Monoclinic CaTiN2O8 from first principles

CaTiN2O8 was built from CaTiP2O8 (C2/m; itself a constructed crystal) by replacing P by N.

The geometry is from HSE06 (VASP, 520 eV cutoff) under symmetry constraints. Values from r2SCAN (VASP) and the machine-learned potential MACE-MPA-0 follow a separate relaxation.

Computing times, on virtual CPUs of a shared AMD EPYC server
Method | k-points | One run
HSE06 (VASP) | 4×4×2 | 9.7 min on 16 CPUs
r2SCAN (VASP) | 6×6×4 | 5.4 min on 2 CPUs
sX-LDA (VASP) | 3×3×2 | 8.1 min on 8 CPUs
MACE-MPA-0 | n/a | under 1 s on 1 CPU
One run is the wall time to compute the 12-atom cell from scratch, at fixed geometry with those k-points, plus any analysis of its bands, orbitals and charges, which differs between methods. Semilocal runs correct the energies, forces and stresses of HSE06 (VASP) for a coarse k-mesh, and a single run's time leaves them out.

A machine-learned potential finds that this structure, once disturbed, distorts and gains at least 171 meV per atom. The HSE06 k-mesh is coarse, which can put its gap about 0.05 eV off.

Property | Method and value
Band gap (eV) | HSE06 gives 3.23, r2SCAN gives 1.84
Formation energy (eV/atom) | HSE06 gives −1.209, r2SCAN gives −1.292, MACE-MPA-0 gives −1.335
Volume per atom (Å³) | HSE06 gives 10.79, r2SCAN gives 10.81, MACE-MPA-0 gives 11.24
Bulk modulus (GPa) | MACE-MPA-0 gives 97

In HSE06 the gap is indirect; the valence edge is mainly O p; the conduction edge is mainly Ti d. mBJ in the program VASP has no result, as it failed a test of convergence.

At 0 K, MACE-MPA-0 finds it unstable, with imaginary vibration at the zone centre (down to 113i cm⁻¹).

The crystal is monoclinic (C2/m). Its primitive cell in fractional coordinates:
a, b, c = 4.494, 4.494, 7.082 Å; α, β, γ = 93.19°, 93.19°, 65.14°
O 0.24 0.24 0.5786
O 0.76 0.76 0.4214
O 0.303 0.303 0.8924
O 0.697 0.697 0.1076
O 0.7586 0.2991 0.2943
O 0.2414 0.7009 0.7057
O 0.7009 0.2414 0.7057
O 0.2991 0.7586 0.2943
N 0.3643 0.3643 0.7239
N 0.6357 0.6357 0.2761
Ca 0 0 0
Ti 0 0 0.5

Ca has 6 O at 2.46 to 2.47 Å; Ti has 6 O at 1.87 to 1.98 Å; N has 4 O at 1.31 to 1.39 Å.